Relaxed structures from a DFT study of S substituting for Si at the coincidence interface of Pnma NiSi(010) with Ta-terminated WC-type TaN(0001)

They can include metastable forms and reference structures, such as a clean host or a free molecule. Learned potentials proposed many of the starting structures, and made any amorphous part.

A periodic cell (N57Ni72SSi71Ta76), relaxed in r2SCAN with the first 58 atoms held:
277
Lattice="5.1101 5.5699 0 -15.3303 11.1397 0 -0.7997 1.3897 23.2833" pbc="T T T"
Ni -5.706 10.782 0.133
Si 3.203 4.311 0.188
Ni 1.537 6.147 0.25
Si -11.714 9.911 0.244
Ni -13.407 11.469 0.21
Si -9.02 13.521 0.212
Ni -1.057 0.913 0.331
Si 0.641 2.353 0.281
Si -1.726 4.547 0.31
Si -9.802 7.371 0.289
Si -7.123 8.72 0.261
Ni -8.191 11.133 0.304
Ni -10.764 12.067 0.304
Ni -5.947 6.6 0.428
Ni -0.877 6.773 0.406
Si -4.217 8.342 0.368
Si -1.801 9.191 0.352
Ni -3.2 11.145 0.428
Ni -3.438 6.082 0.469
Si 0.846 8.458 0.471
N -1.903 2.437 19.924
N 2.139 5.364 19.903
N 0.242 7.666 19.917
N -12.416 11.509 19.925
N -9.488 11.824 19.906
N -6.497 12.125 19.926
N -14.309 13.854 19.919
N -11.359 14.149 19.904
N -8.415 14.457 19.9
N -10.294 16.795 19.917
N -3.801 4.75 19.964
N -0.84 5.051 19.951
N -5.695 7.109 19.98
N -2.747 7.384 19.996
N -10.554 9.184 19.959
N -7.588 9.476 19.951
N -4.634 9.766 19.971
N -1.7 10.045 20.001
N -3.565 12.411 19.983
Ta 1.862 7.042 21.324
Ta -7.904 11.197 21.326
Ta -9.766 13.466 21.331
Ta -0.34 1.745 21.382
Ta 0.819 4.392 21.363
Ta -4.139 6.348 21.449
Ta -1.116 6.737 21.421
Ta -5.986 8.781 21.414
Ta -0.087 9.301 21.376
Ta -4.951 11.445 21.409
Ta -12.706 13.131 21.354
Ta -6.839 13.784 21.362
Ta -11.604 15.769 21.408
Ta -8.736 16.132 21.385
Ta -2.147 4.115 21.474
Ta -7.13 6.185 21.466
Ta -8.928 8.512 21.467
Ta -3.072 9.076 21.471
Ta -10.824 10.837 21.452
Ni -10.799 14.22 1.744
Si -9.954 16.37 1.75
Si -7.14 12.461 1.82
Si -12.503 12.709 1.829
Ni -0.778 3.144 1.943
Ni 1.779 3.713 1.894
Si 0.142 5.338 1.929
Si -9.843 10.752 1.921
Ni -8.216 14.823 1.862
Si 2.619 7.213 1.95
Ni -10.765 8.62 1.971
Ni -3.252 3.896 2.144
Si -4.979 5.383 2.103
Si -7.454 6.958 2.128
Ni -5.75 8.606 2.128
Si -2.359 7.155 2.159
Ni -0.657 8.7 2.226
Ni -8.22 9.204 2.202
Si -4.844 10.792 2.188
Ni -3.188 9.304 2.259
Si 3.49 4.311 3.449
Ni -0.759 0.937 3.451
Si 0.932 2.435 3.543
Ni -13.491 11.395 3.507
Ni -10.902 12.096 3.494
Si -9.214 13.597 3.502
Ni 1.796 5.86 3.612
Si -11.784 9.898 3.574
Ni -8.345 11.411 3.638
Si -1.598 4.407 3.698
Si -9.289 7.983 3.733
Ni -3.317 5.881 3.81
Ni -0.738 6.566 3.75
Si 0.953 8.073 3.775
Si -6.685 9.851 3.81
Ni -5.844 12.061 3.773
Ni -5.869 6.538 3.882
Si -4.21 8.057 3.861
Si -1.596 9.935 3.871
Ni -3.308 11.39 3.87
Ni -10.858 14.204 5.15
Si -10.002 16.388 5.135
Ni -0.61 3.07 5.236
Ni 1.938 3.724 5.209
Si 2.824 7.132 5.229
Si -10.017 10.83 5.233
Si -12.529 12.679 5.16
Ni -8.314 14.877 5.218
Si 0.271 5.252 5.322
Ni -10.897 8.633 5.335
Si -7.475 12.698 5.317
Ni -3.172 3.757 5.405
Ni -8.35 9.294 5.37
Si -4.883 5.258 5.51
Si -7.463 7.119 5.52
Si -2.326 7.146 5.452
Ni -0.63 8.646 5.482
Ni -3.216 9.298 5.527
Si -4.934 10.791 5.493
Ni -5.779 8.623 5.568
Ni -0.692 0.962 6.816
Ni -13.504 11.434 6.834
Si 0.957 2.504 6.921
Ni 1.918 5.846 6.908
Ni -8.491 11.43 6.947
Ni -10.986 12.108 6.894
Si -9.32 13.65 6.887
Si -11.788 15.422 6.877
Si -1.481 4.353 6.973
Ni -0.636 6.533 7.024
Si -9.378 8.013 7.045
Si -11.826 9.904 6.968
Ni -3.224 5.816 7.095
Si 1.043 8.031 7.081
Ni -3.322 11.379 7.132
Ni -5.949 12.09 7.1
Ni -5.839 6.503 7.213
Si -4.138 8.027 7.244
Si -6.861 9.893 7.156
Si -1.613 9.867 7.211
Ni -8.34 14.943 8.54
Si -10.022 16.446 8.451
Ni -0.496 3.231 8.648
Ni 1.989 3.711 8.563
Si 2.992 7.052 8.585
Si -10.051 10.897 8.616
Si -12.556 12.646 8.564
Si -7.662 12.735 8.634
Ni -10.849 14.209 8.6
Ni -3.025 3.701 8.652
Si 0.485 5.4 8.714
Si -2.161 6.959 8.723
Ni -5.872 8.646 8.745
Ni -8.485 9.192 8.705
Si -4.935 10.877 8.743
Si -4.795 5.171 8.784
Si -7.535 7.095 8.817
Ni -11.037 8.638 8.789
Ni -0.526 8.574 8.794
Ni -3.157 9.308 8.872
Ni -13.669 11.489 10.184
Ni -3.137 5.493 10.428
Ni 2.227 5.631 10.403
Ni -5.811 6.519 10.384
Ni -11.112 12.15 10.363
Si 0.844 2.604 10.475
Si -1.031 4.651 10.546
Si -9.738 7.662 10.479
Si -12.07 9.948 10.52
Ni -6.467 11.951 10.514
Si -12.093 14.586 10.495
Si -9.502 14.735 10.495
Ni -1.772 2.458 10.629
Si 4.46 6.001 10.582
Ni 0.026 6.715 10.561
Si 1.148 8.761 10.648
Si -7.349 9.717 10.628
Si -1.449 9.958 10.614
Ni -3.194 11.476 10.556
Si -8.814 12.17 10.646
Ni -9.742 9.939 10.704
Ni -5.066 9.939 10.738
Ni -2.217 7.79 10.77
S -4.348 7.983 10.792
Ta -12.733 13.175 12.63
Ta 0.719 4.401 12.656
Ta 1.787 6.994 12.694
Ta -13.789 10.522 12.695
Ta -9.747 13.478 12.729
Ta -6.704 13.805 12.657
Ta -11.654 15.831 12.729
Ta -0.355 1.758 12.78
Ta -2.303 4.088 12.764
Ta -7.034 6.108 12.781
Ta -4.095 6.448 12.772
Ta -1.194 6.644 12.781
Ta -8.822 8.513 12.774
Ta -5.982 8.77 12.795
Ta -3.062 9.162 12.77
Ta -0.115 9.336 12.774
Ta -10.805 10.909 12.77
Ta -7.835 11.17 12.794
Ta -4.906 11.483 12.762
N -1.95 2.412 14.187
N 1.019 2.729 14.169
N -3.857 4.767 14.228
N -0.881 5.036 14.204
N 2.088 5.358 14.16
N -8.637 6.832 14.231
N -5.688 7.112 14.249
N -2.764 7.418 14.225
N 0.187 7.672 14.197
N -10.507 9.188 14.181
N -7.538 9.477 14.239
N -4.641 9.779 14.235
N -1.693 10.054 14.244
N -12.425 11.511 14.164
N -9.436 11.819 14.216
N -6.473 12.13 14.205
N -11.365 14.151 14.155
N -8.357 14.456 14.162
N -10.272 16.791 14.182
Ta -0.33 1.739 15.615
Ta -2.222 4.075 15.635
Ta 0.744 4.375 15.593
Ta -1.148 6.714 15.643
Ta 1.814 7.011 15.605
Ta -8.922 8.497 15.646
Ta -0.071 9.352 15.65
Ta -10.81 10.84 15.621
Ta -7.844 11.142 15.641
Ta -12.701 13.177 15.585
Ta -9.735 13.479 15.605
Ta -6.768 13.78 15.602
Ta -11.627 15.811 15.6
Ta -8.662 16.113 15.598
Ta -7.052 6.144 15.67
Ta -4.1 6.427 15.661
Ta -5.97 8.785 15.666
Ta -3.026 9.071 15.663
Ta -4.89 11.431 15.651
N 2.095 5.351 17.041
N -12.425 11.518 17.045
N -14.307 13.863 17.042
N -11.353 14.154 17.035
N -8.387 14.457 17.042
N -10.273 16.789 17.046
N -1.938 2.425 17.059
N -3.826 4.763 17.093
N -0.865 5.056 17.073
N -5.702 7.114 17.11
N -2.752 7.405 17.104
N 0.208 7.696 17.075
N -10.541 9.181 17.067
N -7.579 9.47 17.089
N -4.622 9.761 17.102
N -1.675 10.045 17.11
N -9.466 11.816 17.059
N -6.5 12.119 17.07
N -3.546 12.405 17.102
Ta -0.326 1.745 18.494
Ta -2.206 4.083 18.531
Ta 0.754 4.378 18.495
Ta -1.136 6.716 18.53
Ta 1.831 7.016 18.488
Ta -8.934 8.497 18.541
Ta -5.977 8.78 18.546
Ta -0.06 9.354 18.532
Ta -10.821 10.835 18.515
Ta -7.859 11.133 18.503
Ta -4.899 11.426 18.536
Ta -12.702 13.177 18.482
Ta -9.747 13.477 18.479
Ta -6.783 13.777 18.503
Ta -11.625 15.815 18.49
Ta -8.667 16.112 18.493
Ta -7.054 6.139 18.562
Ta -4.094 6.423 18.556
Ta -3.019 9.065 18.563

A slab (N57Ni72SSi71Ta76), relaxed in r2SCAN with the first 58 atoms held:
277
Lattice="5.1101 5.5699 0 -15.3303 11.1397 0 0 0 34.4" pbc="T T F"
N -0.074 0.085 13.691
N -1.903 2.437 13.698
N 1.021 2.714 13.693
N -3.801 4.75 13.738
N -0.84 5.051 13.725
N 2.139 5.364 13.677
N 0.242 7.666 13.691
N -10.554 9.184 13.733
N -7.588 9.476 13.725
N -4.634 9.766 13.745
N -12.416 11.509 13.699
N -9.488 11.824 13.68
N -6.497 12.125 13.7
N -11.359 14.149 13.678
N -8.415 14.457 13.674
N -8.675 6.841 13.757
N -5.695 7.109 13.754
N -2.747 7.384 13.77
N -1.7 10.045 13.775
Ta 0.819 4.392 15.137
Ta 1.862 7.042 15.098
Ta -7.904 11.197 15.1
Ta -12.706 13.131 15.128
Ta -9.766 13.466 15.105
Ta -6.839 13.784 15.136
Ta -0.34 1.745 15.156
Ta -2.147 4.115 15.248
Ta 3.726 4.629 15.182
Ta -7.13 6.185 15.24
Ta -4.139 6.348 15.224
Ta -1.116 6.737 15.195
Ta -8.928 8.512 15.241
Ta -5.986 8.781 15.188
Ta -3.072 9.076 15.245
Ta -0.087 9.301 15.15
Ta -13.846 10.562 15.159
Ta -10.824 10.837 15.226
Ta -4.951 11.445 15.183
Si 2.403 5.701 17.246
Ni -6.505 12.171 17.19
Ni 1.123 1.718 17.268
Si -0.159 3.743 17.339
Ni 0.737 7.537 17.307
Si -10.601 8.76 17.346
Si -7.922 10.109 17.319
Si -12.514 11.301 17.301
Si -9.82 14.911 17.269
Ni -1.857 2.303 17.388
Si -2.525 5.937 17.367
Si -5.017 9.732 17.426
Si -2.6 10.581 17.409
Ni -8.991 12.522 17.361
Ni -11.563 13.456 17.361
Si -5.064 4.278 17.529
Ni -9.11 6.964 17.486
Ni -4.237 7.472 17.526
Ni -6.747 7.99 17.485
Ni -1.676 8.162 17.463
S -1.566 10.032 4.785
Ta -0.305 1.739 6.507
Ta -5.108 3.766 6.512
Ta -2.195 4.084 6.527
Ta 0.761 4.381 6.508
Ta 3.726 4.672 6.501
Ta -7.051 6.184 6.523
Ta -1.128 6.699 6.533
Ta 1.849 7.015 6.517
Ta -8.914 8.482 6.535
Ta -3.049 9.042 6.522
Ta -13.755 10.534 6.504
Ta -10.795 10.83 6.51
Ta -7.844 11.12 6.522
Ta -4.912 11.427 6.543
Ta -12.682 13.172 6.502
Ta -9.723 13.467 6.505
Ta -6.762 13.763 6.515
Ta -4.074 6.44 6.55
Ta -5.966 8.78 6.552
N -0.044 0.082 7.972
N -1.928 2.428 7.985
N 1.03 2.722 7.974
N -3.81 4.768 8.008
N -0.858 5.071 7.99
N 2.106 5.358 7.976
N -8.663 6.829 8.009
N -5.703 7.119 8.017
N -2.753 7.401 8.007
N 0.221 7.694 7.997
N -10.535 9.171 7.988
N -7.581 9.462 8.003
N -4.63 9.755 8.014
N -1.668 10.046 7.968
N -12.416 11.514 7.973
N -9.457 11.807 7.981
N -6.496 12.099 7.992
N -11.341 14.153 7.97
N -8.38 14.446 7.975
Ta -0.327 1.746 9.383
Ta -5.173 3.793 9.406
Ta -2.213 4.089 9.405
Ta 0.748 4.384 9.386
Ta 3.707 4.676 9.378
Ta -7.056 6.137 9.417
Ta -4.102 6.431 9.424
Ta -1.14 6.728 9.407
Ta 1.824 7.022 9.391
Ta -8.935 8.487 9.414
Ta -5.98 8.776 9.426
Ta -3.021 9.07 9.415
Ta -13.775 10.54 9.38
Ta -10.817 10.832 9.389
Ta -7.859 11.125 9.398
Ta -4.899 11.416 9.415
Ta -12.699 13.177 9.378
Ta -9.741 13.471 9.379
Ta -6.781 13.765 9.393
N -0.054 0.083 10.827
N -1.932 2.432 10.838
N 1.023 2.723 10.827
N 2.101 5.358 10.826
N 0.21 7.703 10.849
N -10.544 9.174 10.846
N -12.425 11.514 10.83
N -9.471 11.807 10.833
N -6.506 12.105 10.845
N -11.351 14.155 10.822
N -8.392 14.451 10.826
N -3.822 4.769 10.864
N -0.863 5.067 10.85
N -8.659 6.826 10.87
N -5.707 7.111 10.877
N -2.749 7.409 10.873
N -7.587 9.462 10.858
N -4.625 9.754 10.871
N -1.675 10.046 10.872
Ta -0.326 1.747 12.27
Ta -5.169 3.787 12.299
Ta -2.206 4.087 12.304
Ta 0.755 4.381 12.274
Ta 3.706 4.676 12.268
Ta -7.055 6.137 12.327
Ta -4.094 6.425 12.325
Ta -1.136 6.72 12.302
Ta 1.832 7.02 12.265
Ta -8.935 8.492 12.312
Ta -5.978 8.776 12.313
Ta -3.019 9.065 12.328
Ta -13.777 10.54 12.271
Ta -10.822 10.831 12.29
Ta -7.861 11.127 12.273
Ta -4.9 11.421 12.305
Ta -12.702 13.177 12.262
Ta -9.748 13.474 12.255
Ta -6.784 13.772 12.28
Si -0.544 1.05 18.801
Ni 3.731 4.471 18.801
Si 2.022 2.974 18.876
Ni -14.125 10.653 18.91
Si -7.931 13.863 18.863
Si -3.299 3.03 19.011
Ni -1.587 4.532 19.005
Ni 0.966 5.109 18.952
Si -0.67 6.733 18.993
Ni -11.552 10.014 19.03
Si -10.636 12.147 18.975
Ni -4.056 5.279 19.213
Si -5.769 6.775 19.164
Si -8.233 8.353 19.191
Si -3.158 8.534 19.222
Ni -6.533 10.005 19.186
Si -5.616 12.193 19.242
Ni -1.456 10.084 19.287
Ni -9.001 10.613 19.258
Ni -3.973 10.692 19.325
Ni 1.035 1.651 20.54
Ni -1.574 2.321 20.513
Si 2.679 5.698 20.505
Ni -11.699 13.505 20.534
Si -10.003 15 20.549
Si 0.109 3.821 20.594
Si -12.574 11.311 20.613
Ni 0.982 7.243 20.672
Ni -9.128 12.822 20.68
Si -4.971 3.884 20.846
Si -2.408 5.78 20.774
Ni -1.549 7.942 20.827
Si -10.059 9.385 20.782
Si -7.458 11.279 20.845
Ni -6.625 13.477 20.817
Si -7.489 5.748 20.945
Ni -9.19 7.222 20.936
Ni -4.109 7.269 20.893
Ni -6.645 7.925 20.945
Si -4.983 9.445 20.925
Si -0.586 1.064 22.186
Si 1.997 2.916 22.201
Ni 3.668 4.447 22.186
Ni 1.11 5.104 22.249
Si -3.109 2.922 22.31
Ni -1.431 4.436 22.322
Ni -14.213 10.726 22.253
Si -10.8 12.259 22.28
Si -8.251 14.131 22.349
Si -0.56 6.626 22.401
Ni -11.67 10.06 22.365
Ni -9.123 10.729 22.397
Ni -3.98 5.132 22.481
Si -5.706 12.214 22.535
Si -5.664 6.646 22.592
Si -8.231 8.543 22.558
Si -3.123 8.517 22.556
Ni -6.552 10.043 22.59
Ni -1.431 10.027 22.576
Ni -4.002 10.696 22.602
Ni 1.022 1.673 23.897
Ni -1.498 2.308 23.886
Si 0.183 3.827 23.937
Si 2.705 5.63 23.908
Ni -11.791 13.524 23.923
Si -10.113 15.061 23.928
Ni 1.082 7.192 23.985
Si -12.594 11.337 24
Ni -9.233 12.88 23.981
Si -2.346 5.721 24.078
Ni -1.458 7.888 24.123
Si -10.124 9.468 24.072
Ni -6.692 13.548 24.119
Si -4.866 3.827 24.152
Ni -4.038 7.237 24.241
Ni -9.22 7.257 24.157
Si -7.584 11.349 24.166
Si -7.503 5.716 24.3
Ni -6.638 7.9 24.255
Si -4.983 9.431 24.283
Si -0.663 0.997 25.49
Ni -14.218 10.763 25.544
Si -2.93 2.851 25.601
Ni 3.601 4.397 25.601
Ni -1.314 4.453 25.614
Ni 1.154 5.017 25.598
Si -10.735 12.42 25.643
Ni -9.194 10.719 25.683
Si -8.341 14.215 25.661
Si 1.906 2.762 25.77
Ni -3.863 5.048 25.845
Si -0.409 6.609 25.773
Si -8.326 8.588 25.81
Si -3.034 8.636 25.792
Ni -1.237 9.963 25.826
Ni -6.656 10.095 25.826
Ni -11.711 10.177 25.806
Ni -4.071 10.781 25.832
Si -5.756 12.307 25.817
Si -5.652 6.512 25.908
Ni 1.408 7.065 27.226
Ni -4.027 7.278 27.235
Ni -6.702 7.908 27.207
Ni 0.663 1.357 27.292
Ni -9.251 7.336 27.348
Ni -1.422 7.875 27.284
Si -12.611 11.652 27.328
Ni -6.957 13.573 27.314
Ni -11.602 13.761 27.309
Si 0.052 3.64 27.414
Si -2.265 5.838 27.39
Si -4.747 3.589 27.454
Si -10.17 9.342 27.457
Si -10.352 15.835 27.503
Si 2.291 4.831 27.619
Si -5.031 9.308 27.578
Si -8.016 11.453 27.598
Ni -2.431 3.64 27.695
Ni -2.91 9.788 27.736
Ni -10.342 11.585 27.734
Si -1.531 1.526 27.856
Ni -5.852 11.304 27.852
Si -9.284 13.635 27.876

A slab (N57Ni72SSi71Ta76), relaxed in r2SCAN with the first 58 atoms held:
277
Lattice="5.1101 5.5699 0 -15.3303 11.1397 0 0 0 34.4" pbc="T T F"
N -0.074 0.085 13.691
N -1.903 2.437 13.698
N 1.021 2.714 13.693
N -3.801 4.75 13.738
N -0.84 5.051 13.725
N 2.139 5.364 13.677
N 0.242 7.666 13.691
N -10.554 9.184 13.733
N -7.588 9.476 13.725
N -4.634 9.766 13.745
N -12.416 11.509 13.699
N -9.488 11.824 13.68
N -6.497 12.125 13.7
N -11.359 14.149 13.678
N -8.415 14.457 13.674
N -8.675 6.841 13.757
N -5.695 7.109 13.754
N -2.747 7.384 13.77
N -1.7 10.045 13.775
Ta 0.819 4.392 15.137
Ta 1.862 7.042 15.098
Ta -7.904 11.197 15.1
Ta -12.706 13.131 15.128
Ta -9.766 13.466 15.105
Ta -6.839 13.784 15.136
Ta -0.34 1.745 15.156
Ta -2.147 4.115 15.248
Ta 3.726 4.629 15.182
Ta -7.13 6.185 15.24
Ta -4.139 6.348 15.224
Ta -1.116 6.737 15.195
Ta -8.928 8.512 15.241
Ta -5.986 8.781 15.188
Ta -3.072 9.076 15.245
Ta -0.087 9.301 15.15
Ta -13.846 10.562 15.159
Ta -10.824 10.837 15.226
Ta -4.951 11.445 15.183
Si 2.403 5.701 17.246
Ni -6.505 12.171 17.19
Ni 1.123 1.718 17.268
Si -0.159 3.743 17.339
Ni 0.737 7.537 17.307
Si -10.601 8.76 17.346
Si -7.922 10.109 17.319
Si -12.514 11.301 17.301
Si -9.82 14.911 17.269
Ni -1.857 2.303 17.388
Si -2.525 5.937 17.367
Si -5.017 9.732 17.426
Si -2.6 10.581 17.409
Ni -8.991 12.522 17.361
Ni -11.563 13.456 17.361
Si -5.064 4.278 17.529
Ni -9.11 6.964 17.486
Ni -4.237 7.472 17.526
Ni -6.747 7.99 17.485
Ni -1.676 8.162 17.463
Ta -0.317 1.745 6.504
Ta -5.16 3.797 6.535
Ta -2.203 4.093 6.522
Ta 0.757 4.385 6.508
Ta 3.72 4.674 6.5
Ta -7.036 6.136 6.544
Ta -4.082 6.434 6.542
Ta -1.127 6.73 6.529
Ta 1.832 7.024 6.513
Ta -8.913 8.476 6.529
Ta -5.958 8.771 6.54
Ta -3.004 9.069 6.544
Ta -13.758 10.533 6.501
Ta -10.796 10.822 6.509
Ta -7.837 11.114 6.519
Ta -4.88 11.408 6.534
Ta -12.685 13.173 6.5
Ta -9.722 13.462 6.502
Ta -6.761 13.753 6.514
N -0.049 0.083 7.968
N -1.935 2.432 7.981
N 1.026 2.723 7.971
N -3.819 4.775 8.005
N -0.861 5.069 7.99
N 2.1 5.362 7.974
N -8.652 6.82 8.007
N -5.698 7.114 8.014
N -2.743 7.412 8.011
N 0.214 7.707 7.996
N -10.532 9.165 7.986
N -7.575 9.456 7.998
N -4.619 9.752 8.011
N -1.666 10.049 8.014
N -12.418 11.513 7.97
N -9.458 11.803 7.977
N -6.498 12.096 7.99
N -11.344 14.153 7.967
N -8.382 14.444 7.972
Ta -0.329 1.746 9.38
Ta -5.173 3.797 9.415
Ta -2.214 4.091 9.402
Ta 0.746 4.385 9.384
Ta 3.705 4.677 9.376
Ta -7.054 6.139 9.427
Ta -4.097 6.434 9.424
Ta -1.139 6.729 9.409
Ta 1.821 7.023 9.388
Ta -8.934 8.484 9.41
Ta -5.976 8.777 9.42
Ta -3.021 9.071 9.427
Ta -13.776 10.539 9.378
Ta -10.817 10.83 9.387
Ta -7.858 11.123 9.395
Ta -4.899 11.416 9.414
Ta -12.701 13.177 9.376
Ta -9.742 13.469 9.376
Ta -6.782 13.762 9.39
N -0.055 0.083 10.824
N -1.933 2.433 10.835
N 1.021 2.723 10.825
N 2.099 5.359 10.825
N -10.544 9.173 10.845
N -12.426 11.514 10.828
N -9.472 11.806 10.831
N -6.507 12.104 10.843
N -11.352 14.155 10.82
N -8.392 14.45 10.824
N -3.821 4.771 10.867
N -0.863 5.066 10.85
N -8.66 6.827 10.871
N -5.705 7.114 10.878
N -2.748 7.409 10.877
N 0.211 7.704 10.85
N -7.586 9.46 10.856
N -4.627 9.754 10.873
N -1.673 10.048 10.881
Ta -0.326 1.746 12.269
Ta -5.168 3.787 12.303
Ta -2.205 4.087 12.304
Ta 0.755 4.381 12.273
Ta 3.706 4.676 12.266
Ta -7.055 6.138 12.331
Ta -4.094 6.426 12.326
Ta -1.135 6.72 12.303
Ta 1.833 7.02 12.264
Ta -8.935 8.492 12.311
Ta -5.978 8.777 12.313
Ta -3.019 9.066 12.332
Ta -13.778 10.54 12.269
Ta -10.822 10.831 12.289
Ta -7.861 11.127 12.272
Ta -4.901 11.421 12.305
Ta -12.703 13.176 12.261
Ta -9.748 13.473 12.253
Ta -6.784 13.772 12.279
Si -0.547 1.057 18.809
Ni 3.725 4.476 18.805
Si 2.018 2.973 18.879
Ni -14.131 10.656 18.912
Si -7.937 13.862 18.865
Si -3.295 3.024 19.015
Ni -1.584 4.531 19.005
Ni 0.969 5.108 18.958
Si -0.663 6.732 18.994
Ni -11.559 10.014 19.028
Si -10.638 12.148 18.977
Ni -4.05 5.276 19.214
Si -5.765 6.769 19.159
Si -8.235 8.353 19.187
Si -3.153 8.531 19.221
Ni -6.535 10.002 19.184
Si -5.621 12.185 19.239
Ni -1.451 10.08 19.285
Ni -9.002 10.613 19.264
Ni -3.973 10.687 19.322
Ni -1.575 2.326 20.53
Si 2.677 5.7 20.517
Ni -11.706 13.509 20.535
Ni 1.029 1.658 20.552
Si 0.106 3.832 20.608
Si -12.584 11.315 20.61
Si -10.012 15.005 20.553
Ni 0.986 7.246 20.688
Ni -9.133 12.823 20.682
Si -4.956 3.882 20.848
Si -2.398 5.774 20.779
Ni -1.537 7.94 20.825
Si -10.071 9.373 20.766
Si -7.457 11.273 20.848
Ni -6.631 13.469 20.814
Si -7.487 5.743 20.935
Ni -9.192 7.214 20.923
Ni -4.101 7.26 20.89
Ni -6.648 7.918 20.94
Si -4.986 9.439 20.92
Si -0.59 1.074 22.206
Si 1.996 2.922 22.214
Ni 3.663 4.456 22.202
Si -3.109 2.922 22.338
Ni -1.431 4.445 22.345
Ni 1.109 5.111 22.273
Ni -14.218 10.729 22.258
Si -10.813 12.262 22.275
Si -8.256 14.133 22.347
Si -0.554 6.645 22.425
Ni -11.676 10.056 22.357
Ni -9.144 10.722 22.367
Ni -3.975 5.124 22.499
Si -8.245 8.532 22.55
Si -3.102 8.521 22.533
Si -5.699 12.205 22.533
Si -5.661 6.636 22.572
Ni -6.555 10.024 22.592
Ni -1.415 10.018 22.567
Ni -3.991 10.694 22.587
Ni 1.024 1.679 23.913
Ni -1.497 2.315 23.916
Si 2.7 5.638 23.937
Ni -11.789 13.524 23.935
Si -10.113 15.065 23.932
Si 0.186 3.835 23.967
Ni 1.076 7.213 24.029
Si -12.592 11.342 23.987
Ni -9.252 12.885 23.972
Si -2.332 5.714 24.098
Si -10.129 9.448 24.054
Si -7.633 11.36 24.092
Ni -6.698 13.527 24.119
Si -4.901 3.868 24.214
Ni -4.018 7.221 24.184
Ni -9.218 7.252 24.165
Ni -6.628 7.888 24.232
Ni -1.454 7.909 24.174
Si -4.943 9.402 24.249
Si -7.479 5.72 24.259
Si -0.646 0.991 25.513
Ni -14.197 10.753 25.54
Si -2.923 2.87 25.629
Ni 3.616 4.389 25.618
Ni 1.159 5.018 25.636
Ni -6.688 10.063 25.623
Ni -1.313 4.468 25.655
Ni -9.206 10.695 25.668
Si -10.722 12.42 25.658
Si -8.319 14.197 25.675
Si 1.931 2.756 25.788
Si -0.413 6.615 25.825
Si -8.32 8.548 25.838
Si -3.056 8.583 25.789
Ni -11.707 10.168 25.769
Ni -4.004 10.784 25.779
Si -5.813 12.168 25.785
Ni -3.892 5.082 25.896
Si -5.568 6.629 25.88
Ni -1.332 10.066 26.009
Ni 1.441 7.056 27.244
Ni 0.717 1.342 27.306
Ni -9.419 7.285 27.299
Ni -1.445 7.895 27.324
Ni -6.523 8.101 27.272
Si -12.546 11.622 27.349
Ni -6.898 13.466 27.3
Ni -11.569 13.75 27.341
Si 0.08 3.626 27.431
Si -7.541 6.093 27.37
Ni -4.01 7.319 27.381
Si -4.704 3.553 27.479
Si -2.267 5.834 27.46
Si -10.21 9.366 27.456
Si -7.875 11.346 27.466
Si -10.294 15.804 27.497
Si 2.327 4.809 27.64
Ni -2.396 3.627 27.734
Ni -10.261 11.586 27.742
Ni -3.215 9.645 27.808
Ni -5.735 10.732 27.78
Si -1.488 1.503 27.862
Si -9.204 13.6 27.88
S -5.017 8.882 28.673
